Relaxed structures: amorphous SiO2/HfO2 with an oxide layer of 50% Al and 50% Sr

Each slab has the added oxide between SiO2 below and HfO2 above. Learned potentials melted, quenched and relaxed it. DFT then relaxed only its middle, for up to 12 steps.

A slab (Al4Hf24O106Si24Sr4), relaxed in r2SCAN:
162
Lattice="10.5 0 0 0 10.5 0 0 0 30" pbc="T T F"
O 4.485 0.013 5.351
O 4.401 7.62 5.414
O 4.502 2.638 5.898
O 2.312 8.982 5.991
Si 3.951 9.093 5.95
O 3.802 5.15 6.093
Si 5.057 1.201 6.348
O 6.688 1.162 6.513
O 2.048 3.235 6.726
Si 3.596 3.694 6.742
Si 4.222 6.594 6.695
O 0.42 6.954 7.128
Si 1.615 8.083 7.201
O 8.996 0.065 7.4
O 10.227 4.294 7.351
O 5.656 6.439 7.437
O 4.698 9.013 7.414
O 8.428 6.353 7.627
O 2.917 7.122 7.609
Si 7.608 0.792 7.829
Si 0.862 3.185 7.826
O 4.47 0.941 7.866
Si 9.959 5.845 7.867
O 0.477 1.61 8.009
O 0.916 9.347 8.002
Si 10.395 0.1 8.263
O 4.059 3.789 8.289
Si 6.963 6.134 8.329
O 6.933 4.547 8.62
Si 5.059 10.08 8.562
O 8.03 2.126 8.701
O 6.671 10.283 8.728
O 1.39 3.783 9.253
Si 7.363 3.313 9.548
O 10.229 5.752 9.484
O 6.793 7.255 9.497
O 4.115 9.631 9.75
Si 4.507 3.407 9.788
O 9.936 10.252 9.833
O 5.94 2.612 9.988
O 3.46 2.316 10.363
Si 0.776 4.837 10.366
O 4.771 4.797 10.633
O 8.268 3.948 10.698
O 1.788 5.933 11.04
Si 6.901 7.795 11.002
Si 9.816 9.32 11.183
O 0.501 8.204 11.254
O 8.341 8.491 11.256
Si 4.119 9.246 11.302
O 5.727 8.872 11.513
O 0.268 3.932 11.612
O 3.119 8.087 11.716
Si 3.195 1.743 11.854
O 6.643 6.462 11.902
Si 1.681 7.3 11.932
O 3.749 0.172 12.001
Si 5.613 5.147 11.989
O 1.675 1.911 12.269
Sr 6.242 1.022 12.436
Si 8.162 3.715 12.358
O 8.334 2.103 12.454
O 6.498 3.899 12.48
O 9.865 10.159 12.535
O 4.12 2.593 12.827
Si 0.883 3.184 12.959
O 4.591 5.554 13.143
O 8.783 4.79 13.363
O 1.457 7.08 13.528
O 1.654 4.291 13.833
Hf 9.181 0.811 14.023
O 10.405 2.439 13.986
Sr 8.113 7.242 14.232
O 7.531 9.979 14.233
O 5.284 1.086 14.57
Al 4.102 2.316 14.561
Si 4.852 5.459 14.745
Al 1.888 5.775 14.716
O 7.662 2.059 15.013
O 5.209 3.787 15.061
O 2.684 1.846 15.326
O 6.112 6.294 15.255
O 3.487 5.945 15.353
O 9.948 10.478 15.64
Sr 9.794 4.078 15.704
Hf 6.495 0.141 15.831
Si 6.637 3.054 15.764
O 5.122 9.296 16.049
Sr 1.346 8.84 16.08
O 7.476 4.287 16.314
O 1.04 5.944 16.265
O 8.473 6.951 16.607
Al 2.12 1.849 16.928
O 5.95 2.154 16.926
O 1.046 3.181 17.184
Hf 6.82 6.064 17.27
O 9.074 2.153 17.497
O 1.257 0.447 17.621
Al 4.744 8.682 17.576
O 7.579 10.379 17.606
Hf 9.633 0.204 17.729
O 3.509 4.354 17.774
O 10.219 8.709 17.775
O 5.192 7.052 17.925
O 3.475 1.608 18.093
Hf 1.603 4.774 18.068
O 3.032 8.738 18.097
O 9.497 5.026 18.242
Hf 4.858 3.127 18.51
O 6.428 4.501 18.585
Hf 9.465 7.091 18.568
Hf 8.297 3.426 18.716
O 7.502 6.974 19.047
O 5.51 9.405 18.961
Hf 2.606 0.148 19.282
O 0.942 6.497 19.326
Hf 7.077 0.105 19.705
O 6.673 2.144 19.664
Hf 2.643 7.501 19.691
O 9.129 0.029 19.793
O 1.734 4.085 20.019
O 4.027 6.038 20.015
Hf 5.764 7.469 20.052
O 9.347 3.055 20.249
O 1.521 9.066 20.24
O 1.39 1.172 20.469
O 4.461 3.217 20.454
O 4.007 0.542 20.625
O 9.493 7.786 20.716
O 6.905 8.993 20.897
O 3.958 8.249 21.129
Hf 0.518 2.935 21.25
Hf 3.316 4.62 21.443
Hf 0.121 9.992 21.592
Hf 5.997 2.782 21.743
O 6.55 6.655 21.742
Hf 0.188 6.51 21.799
O 6.782 0.851 21.879
O 2.237 6.221 22.024
Hf 3.141 1.13 22.259
O 10.331 4.555 22.305
Hf 8.003 8.173 22.34
O 10.289 1.387 22.401
O 2.389 3.058 22.431
O 5.023 4.682 22.533
O 7.811 3.262 22.597
O 1.855 10.185 22.562
O 0.769 8.096 22.81
Hf 2.86 8.254 22.814
O 9.067 6.595 23.046
O 8.945 9.853 22.957
O 4.857 1.873 23.083
Hf 8.579 1.511 23.517
O 3.977 9.987 23.514
Hf 5.897 10.438 23.496
Hf 5.664 6.395 23.556
Hf 8.703 4.638 23.731
O 6.462 8.466 23.666
O 3.91 7.127 24.058
O 7.049 5.397 24.53
O 9.302 2.982 24.636
O 7.137 0.819 24.686

A slab (Al4Hf24O106Si24Sr4), relaxed in r2SCAN:
162
Lattice="10.5 0 0 0 10.5 0 0 0 29" pbc="T T F"
O 0.985 2.749 5.326
O 1.237 5.369 5.453
O 4.037 5.784 5.524
O 2.121 0.061 5.7
O 10.129 0.573 5.701
O 2.299 7.861 5.678
O 9.185 4.072 5.909
Si 1.067 1.28 6.035
Si 0.334 4.105 6.023
O 6.572 4.59 6.012
Si 2.515 6.272 6.001
O 8.583 8.67 6.005
O 7.373 2.01 6.088
O 6.233 7.219 6.072
Si 5.492 5.781 6.338
Si 7.741 3.559 6.54
O 6.373 9.893 6.545
Si 1.964 9.177 6.575
Si 9.562 9.841 6.613
Si 7.108 8.425 6.704
Si 7.122 0.737 7.103
O 0.416 9.106 7.125
O 8.574 0.166 7.63
O 1.441 1.63 7.604
O 0.587 4.054 7.624
O 2.531 6.176 7.618
O 5.068 5.57 7.898
O 2.905 9.26 7.901
O 7.752 3.458 8.195
O 3.155 3.699 8.169
Si 1.657 3.068 8.34
O 7.347 8.009 8.264
O 6.284 1.317 8.36
Si 3.575 5.255 8.453
O 9.797 7.68 9.01
Si 6.784 2.638 9.238
Si 2.596 9.82 9.45
Si 8.255 7.758 9.547
O 2.746 0.83 9.837
O 1.299 3.308 9.929
O 5.534 3.337 9.857
O 1.72 6.82 10.015
O 1.066 9.331 10.038
O 3.696 5.322 10.053
Si 0.465 7.822 10.102
O 8.076 6.388 10.433
O 3.547 8.931 10.435
O 7.793 2.167 10.451
O 8.137 9.036 10.576
Si 2.68 6.045 11.036
Sr 3.898 2.433 11.088
O 5.831 8.168 11.213
Si 0.799 3.781 11.424
O 9.904 4.637 11.405
O 10.287 7.301 11.492
O 6.342 0.282 11.576
Si 9.173 6.075 11.611
Si 4.316 8.322 11.665
Si 6.938 9.275 11.669
Si 7.347 1.585 11.904
O 1.928 4.949 11.968
Sr 0.118 0.424 12.078
O 3.592 6.898 12.066
O 1.045 2.576 12.393
O 8.573 1.113 12.745
O 6.348 2.659 12.693
O 8.547 6.317 13.086
O 7.336 8.848 13.137
O 4.313 9.103 13.104
O 10.113 8.922 13.617
Al 8.657 8.007 13.782
Si 5.865 2.762 14.257
O 2.342 7.943 14.294
O 4.796 3.986 14.353
Sr 2.693 5.33 14.485
Si 3.846 8.463 14.511
O 5.241 1.333 14.657
Al 0.947 8.902 14.653
O 1.681 10.482 14.794
Sr 6.539 5.729 14.858
O 4.507 7.117 15.205
O 7.125 3.174 15.281
O 8.364 7.343 15.456
O 1.057 2.404 15.552
O 0.484 5.332 15.594
Al 5.638 0.145 15.823
O 4.225 9.471 15.773
Si 1.573 0.975 16.035
O 6.967 9.555 16.036
Al 9.823 6.557 16.084
O 0.406 8.06 16.07
Hf 0.351 3.748 16.799
O 8.897 4.8 16.908
O 2.897 1.278 17.034
O 0.682 0.211 17.216
O 5.903 1.378 17.255
Hf 7.594 3.126 17.263
O 2.51 3.993 17.271
O 2.5 6.739 17.344
O 6.09 6.717 17.262
Hf 4.273 7.824 17.303
O 9.409 2.239 17.377
O 5.712 4.075 17.366
Hf 7.524 8.248 17.363
Hf 4.144 2.882 17.755
O 9.463 7.219 17.759
Hf 0.993 8.248 17.989
O 2.851 9.133 18.173
O 5.617 9.081 18.255
O 8.112 9.819 18.543
O 0.475 4.543 18.695
Hf 9.641 0.702 18.799
Hf 2.252 0.406 18.908
Hf 2.412 5.419 18.888
Hf 5.897 5.489 18.943
Hf 6.245 0.313 18.962
O 7.635 4.338 19.041
Hf 9.213 5.601 18.975
O 4.236 6.819 19.249
O 4.196 1.43 19.307
O 7.731 1.701 19.324
O 4.111 4.231 19.278
O 0.534 9.67 19.342
O 0.803 1.785 19.41
O 0.869 6.881 19.446
O 7.565 6.913 19.398
O 2.453 0.502 21.033
O 5.962 0.505 21.031
O 9.463 0.505 21.027
O 2.451 5.754 21.035
O 5.96 5.759 21.031
O 9.457 5.758 21.037
O 2.455 3.026 21.233
O 5.958 3.03 21.223
O 9.456 3.032 21.225
O 2.465 8.279 21.23
O 5.965 8.282 21.221
O 9.468 8.28 21.23
Hf 0.704 1.912 21.516
Hf 4.208 1.914 21.518
Hf 7.71 1.914 21.512
Hf 0.714 7.162 21.523
Hf 4.214 7.165 21.517
Hf 7.714 7.165 21.517
Hf 2.456 4.497 22.618
Hf 5.959 4.499 22.612
Hf 9.457 4.498 22.618
Hf 2.466 9.748 22.619
Hf 5.967 9.747 22.613
Hf 9.467 9.75 22.614
O 0.709 0.536 22.988
O 4.211 0.539 22.986
O 7.718 0.539 22.982
O 0.702 3.345 23.045
O 4.21 3.349 23.043
O 7.706 3.348 23.041
O 0.708 5.787 22.995
O 4.207 5.789 22.984
O 7.705 5.791 22.99
O 4.221 8.597 23.045
O 7.714 8.598 23.043
O 0.719 8.595 23.05

A slab (Al4Hf24O106Si24Sr4), relaxed in r2SCAN:
162
Lattice="10.5 0 0 0 10.5 0 0 0 29" pbc="T T F"
O 5.09 1.649 5.342
O 3.092 10.142 5.325
O 2.459 2.173 5.358
O 7.808 2.2 5.607
O 2.63 7.328 5.632
Si 3.602 1.123 5.827
O 10.441 2.784 5.922
O 6.095 4.151 5.869
O 2.141 4.635 6.015
O 9.418 0.23 6.085
Si 6.279 2.517 6.059
O 0.182 6.115 6.077
Si 3.26 8.761 6.175
Si 1.507 3.139 6.254
Si 9.194 1.832 6.384
Si 1.749 6.162 6.408
O 4.846 8.746 6.399
O 8.343 5.433 6.514
O 9.32 8.074 6.642
O 6.265 6.781 6.814
Si 6.777 5.261 6.859
O 7.219 9.412 6.937
Si 9.443 6.507 7.013
Si 8.832 9.543 7.038
Si 6.088 8.315 7.305
O 3.617 1.126 7.458
O 6.202 2.205 7.658
O 2.619 8.9 7.653
O 1.699 2.822 7.849
O 8.988 1.961 8.008
O 1.749 6.509 8.015
O 6.53 4.688 8.359
Si 3.077 2.262 8.485
O 9.324 9.931 8.537
O 4.138 3.494 8.586
O 9.465 6.393 8.645
Si 5.746 3.326 8.736
Si 2.61 7.685 8.727
O 5.972 8.357 8.937
O 3.969 6.852 9.041
Si 8.884 0.83 9.212
O 7.326 0.607 9.463
O 2.577 1.349 9.729
Si 0.258 6.423 9.848
O 1.425 7.7 9.914
Si 4.845 7.981 9.999
O 3.662 9.178 10.028
O 4.98 1.012 10.152
O 5.773 3.489 10.329
O 1.016 5.055 10.274
Si 3.584 0.282 10.432
O 9.584 1.049 10.678
Si 6.452 0.643 10.798
Sr 3.425 4.863 10.848
O 9.853 6.738 11.175
O 5.12 7.344 11.442
O 6.135 9.702 11.385
O 7.094 1.753 11.755
O 10.179 9.243 11.919
O 3.149 0.377 11.985
Al 6.119 3.146 11.989
Si 9.69 0.311 12.204
O 2.416 3.041 12.316
Sr 0.151 3.555 12.27
Si 9.44 7.819 12.276
O 7.873 7.776 12.43
Al 6.284 8.344 12.421
O 6.357 4.718 12.649
Si 3.335 1.847 12.819
O 4.807 2.419 12.833
O 0.366 1.062 12.965
O 8.399 0.107 13.142
O 10.124 7.456 13.742
Sr 1.684 9.519 13.653
O 8.428 5.394 14.01
O 6.032 9.098 14.04
Si 6.809 5.165 14.122
O 3.273 1.028 14.278
O 0.561 5.07 14.254
Si 9.812 6.024 14.539
Al 7.366 10.279 14.478
O 5.991 6.443 14.703
O 3.238 7.71 14.764
O 6.191 1.052 15.046
O 6.573 3.929 15.131
Si 4.562 0.929 15.298
Hf 4.979 8.004 15.454
O 8.292 9.718 15.839
Sr 1.955 6.042 16.071
O 9.722 6.362 16.133
O 4.255 10.051 16.125
O 4.386 2.276 16.174
Hf 6.671 2.73 16.616
O 8.543 2.467 16.951
O 4.699 7.92 17.473
O 2.025 0.904 17.655
O 2.267 4.16 17.668
O 7.446 4.712 17.693
O 7.282 7.787 17.672
O 1.997 8.058 17.684
O 6.894 0.649 17.764
Hf 8.348 9.602 17.761
Hf 3.403 2.502 17.893
Hf 8.699 6.322 17.869
Hf 3.448 9.496 18.054
O 5.339 3.158 18.317
O 9.71 8.198 18.483
Al 8.881 2.137 18.608
O 9.633 0.486 18.67
O 4.219 0.854 18.732
O 10.429 5.786 18.793
Hf 0.981 0.958 19.333
O 10.372 2.812 19.254
Hf 0.971 7.674 19.298
Hf 5.979 7.663 19.273
Hf 1.215 4.375 19.357
Hf 6.39 4.504 19.39
O 5.077 5.922 19.404
Hf 6.007 0.559 19.492
O 4.809 9.268 19.614
O 7.544 2.47 19.8
O 2.369 2.565 19.824
O 7.666 6.167 19.839
O 7.374 9.511 19.789
O 1.958 9.595 19.753
O 2.189 6.1 19.904
O 1.093 0.82 21.491
O 6.343 0.815 21.503
O 1.088 4.316 21.492
O 6.338 4.31 21.505
O 1.091 7.818 21.493
O 6.34 7.806 21.505
O 3.622 0.815 21.687
O 8.871 0.813 21.697
O 3.618 4.319 21.689
O 8.865 4.31 21.705
O 3.62 7.818 21.689
O 8.868 7.812 21.7
Hf 2.505 2.566 21.97
Hf 7.754 2.56 21.992
Hf 2.504 6.067 21.973
Hf 7.754 6.061 21.991
Hf 2.505 9.567 21.973
Hf 7.757 9.562 21.987
Hf 5.088 0.813 23.084
Hf 10.346 0.814 23.082
Hf 5.087 4.314 23.085
Hf 10.346 4.311 23.084
Hf 5.087 7.814 23.085
Hf 10.344 7.813 23.083
O 1.141 2.567 23.449
O 1.14 6.065 23.45
O 1.139 9.569 23.448
O 3.942 2.566 23.5
O 6.384 2.561 23.464
O 9.198 2.56 23.517
O 3.941 6.068 23.505
O 6.385 6.059 23.464
O 9.2 6.065 23.513
O 3.941 9.565 23.508
O 6.383 9.563 23.454
O 9.198 9.565 23.513

A slab (Al4Hf24O106Si24Sr4), relaxed in r2SCAN:
162
Lattice="10.5 0 0 0 10.5 0 0 0 29" pbc="T T F"
O 4.387 8.602 5.324
O 2.157 7.042 5.464
O 7.006 9.18 5.489
O 1.742 9.541 5.542
O 4.971 0.527 5.734
O 9.665 8.575 5.751
Si 2.89 8.423 5.899
Si 5.517 9.542 6.04
O 10.315 5.756 6.143
O 5.868 2.868 6.178
O 2.182 4.626 6.203
O 7.888 6.806 6.247
O 10.125 0.453 6.271
O 8.047 4.34 6.348
Si 8.16 8.385 6.322
Si 1.388 6 6.441
Si 0.329 9.527 6.361
O 3.144 2.26 6.486
Si 4.702 1.822 6.645
O 0.4 2.81 6.662
Si 8.85 5.644 6.812
Si 1.938 3.24 6.966
Si 7.188 3.207 7.07
Si 9.874 1.693 7.243
O 8.286 2.009 7.226
O 3.113 8.473 7.516
O 5.635 9.435 7.654
O 8.072 8.752 7.917
O 0.643 9.047 7.899
O 1.496 6.551 7.972
O 4.987 1.571 8.238
O 8.966 5.626 8.435
Si 1.843 8.073 8.44
O 6.578 3.609 8.54
O 1.97 3.516 8.551
O 10.328 1.296 8.728
Si 6.776 9.222 8.78
Si 5.49 2.672 9.295
O 5.57 8.746 9.845
O 4.175 3.362 9.936
Si 2.573 3.114 9.998
O 2.213 8.379 9.951
Si 9.085 5.554 10.084
O 7.805 9.525 10.135
Si 0.4 1.258 10.217
O 2.005 1.603 10.247
O 6.266 1.773 10.32
O 8.315 6.902 10.542
O 8.357 4.185 10.601
O 0.057 5.611 10.834
O 0.228 10.298 10.838
O 10.134 2.349 11.138
Si 8.085 8.333 11.242
O 1.997 3.911 11.275
Si 5.477 9.027 11.437
Si 2.572 7.983 11.482
O 2.499 6.389 11.552
Si 8.791 3.107 11.771
Si 1.344 5.298 11.837
Si 6.279 1.519 11.905
O 4.052 8.461 11.938
O 5.685 0.012 12.029
O 6.701 8.173 12.144
O 7.843 1.833 12.185
O 9.294 8.668 12.263
Si 0.158 9.606 12.302
O 1.453 8.629 12.436
O 5.362 2.539 12.703
O 9.202 3.862 13.092
O 1.203 5.131 13.449
O 0.037 0.083 13.531
Sr 0.699 2.396 13.504
O 2.855 1.58 13.912
Al 4.249 2.631 13.971
O 3.877 4.11 14.703
Sr 5.601 8.008 14.749
O 6.786 10.226 14.895
O 3.225 6.762 14.976
O 3.537 9.438 14.958
Sr 9.15 9.401 15.137
Sr 8.979 4.892 15.227
Hf 2.284 5.021 15.246
Al 3.282 0.577 15.262
O 4.862 1.61 15.369
Si 6.427 1.064 15.635
O 7.512 2.253 15.645
O 0.771 3.447 15.627
O 7.769 7.316 15.592
Al 2.531 8.203 15.624
O 0.806 8.184 15.773
O 2.695 0.887 16.911
O 1.79 5.858 17.083
O 6.153 0.926 17.288
O 9.564 1.132 17.271
Hf 0.675 2.478 17.444
O 2.661 3.489 17.386
O 9.367 3.659 17.412
O 9.453 6.293 17.372
O 5.761 6.394 17.43
O 2.876 8.377 17.445
O 5.829 8.78 17.418
O 5.966 3.494 17.529
O 9.344 8.857 17.518
Hf 7.61 7.465 17.588
Hf 4.284 2.325 17.731
Hf 0.554 7.477 17.679
Hf 7.823 2.32 17.756
Al 4.48 7.599 18.083
Hf 2.575 10.079 18.814
O 0.962 0.826 18.864
Hf 2.369 4.95 18.894
Hf 5.867 4.965 18.915
Hf 6.074 10.095 18.95
Hf 9.61 10.279 18.894
O 4.239 0.807 19.041
Hf 9.437 4.983 18.981
O 4.006 6.12 19.038
O 7.82 0.811 19.144
O 7.646 6.019 19.074
O 0.696 3.535 19.238
O 0.687 6.112 19.309
O 0.811 8.842 19.272
O 7.75 3.548 19.413
O 4.202 3.552 19.391
O 4.315 8.796 19.442
O 7.623 8.76 19.377
O 2.475 4.7 21.042
O 5.977 4.697 21.041
O 9.474 4.699 21.04
O 2.482 9.945 21.037
O 5.976 9.949 21.039
O 9.483 9.951 21.036
O 2.478 2.172 21.227
O 5.973 2.171 21.232
O 9.475 2.174 21.234
O 2.476 7.421 21.238
O 5.98 7.419 21.229
O 9.472 7.423 21.235
Hf 0.727 3.289 21.52
Hf 4.225 3.291 21.522
Hf 7.724 3.289 21.522
Hf 0.725 8.537 21.52
Hf 4.229 8.537 21.521
Hf 7.725 8.539 21.52
Hf 2.478 0.701 22.619
Hf 5.975 0.704 22.623
Hf 9.477 0.702 22.62
Hf 2.473 5.951 22.627
Hf 5.976 5.953 22.624
Hf 9.471 5.951 22.625
O 0.73 1.847 23.044
O 7.724 1.852 23.049
O 0.723 4.655 22.996
O 4.223 4.659 22.997
O 7.723 4.659 22.996
O 0.72 7.098 23.05
O 4.229 7.1 23.048
O 0.73 9.906 22.991
O 4.229 9.909 22.993
O 7.73 9.912 22.988
O 4.223 1.852 23.05
O 7.722 7.104 23.055

A slab (Al4Hf24O106Si24Sr4), relaxed in r2SCAN:
162
Lattice="10.5 0 0 0 10.5 0 0 0 29" pbc="T T F"
O 2.104 0.169 5.446
O 1.002 2.716 5.383
O 2.278 7.878 5.405
O 9.487 4.816 5.501
O 1.642 5.239 5.512
O 3.65 2.209 5.649
O 10.461 9.365 5.708
Si 0.465 4.179 5.926
Si 2.14 1.703 5.998
Si 1.547 9.244 5.987
O 6.905 5.936 6.149
O 4.192 6.049 6.091
Si 2.596 6.413 6.11
O 9.032 7.354 6.091
O 7.857 9.764 6.054
O 5.622 3.816 6.247
O 6.033 1.217 6.42
Si 8.516 5.862 6.362
Si 9.152 8.893 6.52
Si 4.952 2.414 6.596
Si 5.515 5.344 6.763
Si 6.982 0.121 7.122
O 0.287 3.91 7.516
O 2.01 1.713 7.634
O 1.738 9.137 7.591
O 2.138 6.531 7.665
O 8.753 5.523 7.926
O 6.092 9.52 7.952
O 8.085 0.843 8.106
O 4.447 2.524 8.147
O 9.304 9.105 8.155
O 5.449 5.414 8.399
O 3.814 0.083 8.514
Si 2.284 7.912 8.487
Si 9.769 4.477 8.616
Si 3.244 1.565 8.676
O 3.886 8.082 8.736
Si 4.805 9.402 8.923
Si 8.979 10.392 9.074
O 9.002 3.519 9.634
O 0.25 5.361 9.621
O 10.14 0.787 9.827
O 1.546 7.944 9.912
Si 5.546 5.164 10.006
O 2.986 1.969 10.188
O 6.793 4.232 10.315
O 5.268 9.244 10.464
O 8.235 10.089 10.52
O 4.155 4.446 10.55
O 5.636 6.582 10.868
Si 3.159 3.295 11.093
Si 0.551 4.958 11.141
Si 9.173 0.785 11.198
Si 8.154 3.693 11.152
O 1.661 3.81 11.291
Si 1.886 7.624 11.445
O 8.314 2.082 11.53
Si 5.051 7.982 11.465
O 3.458 7.714 11.749
O 9.69 4.451 11.872
O 1.229 6.228 11.917
O 1.048 8.626 12.404
O 9.999 0.339 12.509
O 3.689 2.767 12.538
O 7.479 4.174 12.646
O 2.056 0.579 12.762
O 4.742 0.426 12.94
O 5.71 8.446 12.897
Si 0.818 10.096 13.081
Si 3.427 1.309 13.275
O 9.073 6.788 13.604
Hf 8.932 4.716 13.949
Si 5.142 9.671 13.9
Sr 5.255 4.653 14.058
Hf 0.205 7.405 14.477
O 3.793 9.215 14.624
O 0.443 9.605 14.572
O 0.404 5.214 14.683
O 3.231 1.607 14.809
O 6.316 10.034 14.972
O 8.996 3.039 15.137
O 7.401 5.116 15.213
O 2.134 6.95 15.202
Sr 7.276 7.594 15.209
O 4.973 6.786 15.452
Al 1.842 5.251 15.71
Al 3.602 7.855 15.678
O 5.676 2.967 15.758
O 3.275 4.281 15.828
Sr 10.436 1.257 15.861
O 9.688 7.436 16.135
Hf 3.765 2.426 16.508
Hf 7.478 3.471 16.454
Al 6.414 0.026 16.7
O 1.929 1.647 17.086
O 4.949 0.82 17.316
O 7.557 1.326 17.312
O 1.377 5.252 17.428
O 3.414 8.153 17.414
O 6.807 8.917 17.39
O 9.01 4.779 17.587
Sr 4.806 5.989 17.728
Hf 10.166 6.406 17.81
O 6.506 4.395 17.998
O 0.628 8.313 18.137
O 10.196 0.833 18.23
O 3.492 2.73 18.759
Al 10.172 9.652 18.784
Hf 1.602 1.328 19.021
O 8.611 6.915 18.994
Hf 2.449 8.365 19.123
Hf 4.728 1.125 19.288
Hf 7.813 4.931 19.311
Hf 7.155 8.334 19.292
O 3.194 10.327 19.25
Hf 8.012 1.382 19.388
Hf 2.01 4.811 19.367
O 3.188 6.426 19.441
O 8.609 9.76 19.483
O 8.723 3.116 19.597
O 6.177 2.437 19.782
O 1.002 3.045 19.819
O 0.586 6.117 19.759
O 6.232 6.524 19.761
O 6.019 10.062 19.809
O 0.941 9.959 19.914
O 7.372 1.191 21.447
O 7.375 4.698 21.449
O 2.125 1.195 21.459
O 2.128 4.693 21.465
O 2.126 8.188 21.458
O 7.374 8.19 21.453
O 4.846 1.184 21.647
O 10.101 1.194 21.648
O 10.1 8.192 21.646
O 4.851 4.687 21.655
O 10.102 4.69 21.652
O 4.849 8.184 21.653
Hf 0.719 2.942 21.947
Hf 5.962 2.936 21.93
Hf 0.72 6.441 21.944
Hf 5.968 6.437 21.941
Hf 0.717 9.941 21.938
Hf 5.963 9.936 21.936
Hf 3.381 1.183 23.043
Hf 8.628 1.191 23.032
Hf 3.384 4.684 23.049
Hf 8.629 4.69 23.035
Hf 3.381 8.182 23.044
Hf 8.632 8.191 23.035
O 2.089 2.936 23.422
O 7.337 2.943 23.398
O 2.089 6.443 23.42
O 7.339 6.442 23.414
O 2.09 9.94 23.41
O 7.337 9.947 23.404
O 4.533 2.93 23.466
O 9.777 2.939 23.468
O 4.533 6.433 23.471
O 9.778 6.443 23.462
O 4.532 9.933 23.468
O 9.778 9.941 23.461

A slab (Al4Hf24O106Si24Sr4), relaxed in r2SCAN:
162
Lattice="10.5 0 0 0 10.5 0 0 0 29" pbc="T T F"
O 3.56 4.599 5.281
O 1.228 3.155 5.484
O 6.222 5.467 5.535
O 5.62 2.829 5.607
O 1.014 5.761 5.634
O 0.452 0.403 5.879
Si 5.069 4.354 5.928
Si 2.032 4.522 5.933
O 8.871 6.285 5.949
O 6.392 0.08 5.992
O 6.923 8.059 6.056
O 0.21 8.219 6.139
Si 7.275 6.494 6.29
Si 0.953 1.858 6.445
Si 10.4 6.647 6.435
Si 6.131 1.59 6.559
Si 10.399 9.663 6.811
Si 7.186 9.444 6.871
O 8.786 9.761 6.982
O 2.431 1.623 7.054
O 7.603 1.926 7.119
O 10.278 2.245 7.499
O 4.848 4.446 7.534
O 2.263 4.556 7.545
O 5.017 1.381 7.713
O 8.531 4.134 7.874
O 7.056 6.276 7.882
Si 8.781 2.547 8.006
O 0.083 6.417 8.045
Si 3.51 1.493 8.247
O 0.661 9.747 8.257
O 6.623 9.384 8.406
Si 3.548 4.322 8.504
Si 7.683 5.137 8.813
O 3.064 0.186 9.056
O 3.448 2.837 9.151
O 8.651 2.123 9.541
Si 1.57 10.261 9.473
Si 10.3 6.043 9.588
O 3.596 5.396 9.692
O 6.645 4.446 9.83
O 8.734 5.835 9.805
Si 6.572 9.472 10.005
O 0.879 1.065 10.14
O 0.59 4.713 10.136
O 6.863 0.488 10.474
O 5.114 8.963 10.562
O 1.788 9.14 10.608
O 0.125 7.21 10.669
O 7.708 8.576 10.73
Si 7.971 1.575 10.908
Si 3.812 5.232 11.292
Si 6.543 4.201 11.474
Si 0.382 1.347 11.645
O 7.176 2.705 11.719
O 4.901 4.115 11.658
Si 0.928 4.419 11.711
O 9.291 1.099 11.764
O 4.127 6.72 11.849
O 2.467 4.746 12.021
Si 4.726 8.221 11.958
O 0.671 2.87 12.085
Si 1.878 9.269 12.207
Si 10.351 7.056 12.264
Si 7.695 8.545 12.379
O 7.074 5.22 12.529
O 1.159 0.213 12.598
O 0.099 5.488 12.637
O 3.45 9.077 12.646
O 6.146 8.003 12.728
O 8.899 7.487 12.784
O 1.019 8.058 12.938
O 7.879 9.879 13.156
Sr 6.125 6.077 14.55
Sr 9.407 0.261 14.695
O 8.859 2.513 14.964
O 2.584 2.436 15.05
O 4.942 8.05 15.119
Sr 6.534 2.329 15.482
Sr 2.673 7.723 15.506
Al 2.305 3.984 15.718
Al 9.406 3.952 15.699
O 3.701 5.116 15.724
Al 2.563 0.923 15.832
O 0.613 4.64 15.755
O 7.908 4.94 15.835
Al 5.598 9.47 15.785
O 1.126 10.383 15.823
O 4.154 0.077 15.924
O 7.135 10.383 15.853
O 2.35 3.841 17.548
O 5.872 3.822 17.479
O 9.446 3.775 17.541
O 9.396 9.098 17.531
O 9.372 1.07 17.633
O 2.47 1.168 17.65
O 5.902 6.346 17.599
O 2.296 6.406 17.641
O 5.758 9.098 17.577
O 9.422 6.31 17.747
O 2.486 9.097 17.685
O 5.885 1.146 17.799
Hf 4.185 5.083 17.8
Hf 7.622 5.098 17.862
Hf 0.601 10.255 17.874
Hf 7.668 10.324 17.905
Hf 0.611 5.093 17.997
Hf 4.136 10.332 18.144
Hf 9.39 2.425 19.156
Hf 2.375 2.516 19.201
Hf 5.895 2.548 19.2
Hf 2.393 7.714 19.211
Hf 5.875 7.681 19.169
Hf 9.371 7.736 19.158
O 4.121 3.645 19.314
O 7.66 3.618 19.314
O 7.598 8.852 19.319
O 0.631 3.628 19.425
O 0.627 8.837 19.365
O 4.135 6.324 19.544
O 4.177 8.863 19.547
O 0.664 1.078 19.559
O 7.686 1.09 19.622
O 7.602 6.348 19.609
O 4.083 1.141 19.686
O 0.664 6.337 19.66
O 2.381 2.234 21.305
O 5.884 2.237 21.302
O 9.375 2.24 21.306
O 2.397 7.483 21.298
O 5.89 7.486 21.298
O 9.383 7.488 21.304
O 2.389 4.956 21.497
O 5.889 4.958 21.5
O 9.389 4.961 21.507
O 2.386 10.208 21.494
O 5.89 10.211 21.492
O 9.388 10.21 21.496
Hf 0.637 0.824 21.787
Hf 4.138 0.825 21.782
Hf 7.637 0.829 21.785
Hf 0.642 6.071 21.787
Hf 4.141 6.074 21.784
Hf 7.638 6.077 21.79
Hf 2.387 3.487 22.89
Hf 5.886 3.488 22.89
Hf 9.385 3.488 22.894
Hf 2.392 8.736 22.882
Hf 5.89 8.739 22.882
Hf 9.389 8.74 22.887
O 0.631 2.192 23.26
O 4.136 2.194 23.257
O 7.63 2.195 23.262
O 0.641 4.633 23.32
O 4.135 4.637 23.315
O 7.636 4.638 23.319
O 0.646 7.442 23.254
O 4.145 7.444 23.255
O 7.635 7.446 23.262
O 0.639 9.883 23.313
O 4.139 9.887 23.307
O 7.641 9.889 23.31
